Crystal record: WTi4C5 (I4/m)

This crystal was derived from TaTi4C5 (I4/m; itself a constructed crystal) by replacing Ta by W.

Method
r2SCAN: meta-GGA DFT (our DFT code), gave the structure
PBEsol: plane-wave DFT (our DFT code), relaxed for itself
PET-OMAD-S: machine-learned potential, relaxed for itself

Computing times, on virtual CPUs of a shared AMD EPYC server
Method | k-points | One run
r2SCAN (our DFT code) | 8×8×8 | 58 s on 1 CPU
PBEsol (our DFT code) | 8×8×8 | 37 s on 1 CPU
MS-PBEl (VASP) | 8×8×8 | not given
SCAN (VASP) | 8×8×8 | not given
HSE06 (our DFT code) | 8×8×8 | 69 s on 6 CPUs
HSE12s (our DFT code) | 8×8×8 | 69 s on 6 CPUs
PET-OMAD-S | n/a | under 1 s on 1 CPU
PBEsol+DMFT (w2dynamics) | 10×10×10 | not given
One run is the wall time to compute the 10-atom cell from scratch, at fixed geometry with those k-points, plus any analysis of its bands, orbitals and charges, which differs between methods. DMFT's k-points and times are for primitive cells, which can have fewer atoms, and one run covers its bands and all the iterations of its loop.

The formation energy's elemental references include diamond-cubic C. The resistivity is only the part that phonons cause in a perfect, ordered crystal, by the Boltzmann equation with harmonic phonons and no thermal expansion. In tests, half of 74 compounds measured 1.1 to 2 times r2SCAN's value, or 1.2 to 2.1 times PBEsol's, in part from their defects. A quarter measured more, carbides often several times as much, and a few about a third less than was computed. Spin-orbit coupling is left out, and can matter with W: in tests with Ta, W, Re, Ir and Pt, leaving it out put the resistivity 4 to 36% low. The mean over directions is the inverse of the mean conductivity, and is near a polycrystal's value.

Structure
Tetragonal, I4/m (No. 87), with a = 6.844 Å, c = 4.316 Å
C 2b (0, 0, 1/2), 8h (0.300, 0.101, 0)
Ti 8h (0.199, 0.403, 0)
W 2a (0, 0, 0)

Properties
Method | Formation energy (eV/atom) | Volume per atom (Å³) | Resistivity from phonons at 300 K (mean over directions), in μΩ cm | Bulk modulus (GPa)
r2SCAN | −0.904 | 10.11 | 26.6 | n/a
PBEsol | −0.820 | 9.90 | 21.1 | 298
PET-OMAD-S | −0.820 | 9.90 | n/a | 272

It has no band gap in r2SCAN, and the states at the Fermi level are mainly Ti d, C p and W d. It has none in HSE06 or HSE12s either. The tight-binding model GFN1-xTB has no result, as it failed a test of convergence. Dynamical mean-field theory (PBEsol+DMFT in w2dynamics; U = 3.7 eV and J = 0.57 eV on Ti d) describes the paramagnet at 600 K. Such results depend on U and J. The paramagnet is a Fermi liquid. It has a mass enhancement of 1.0 and no large unscreened d moment.

Stability
At 0 K, r2SCAN finds no imaginary vibration in a supercell of 640 atoms.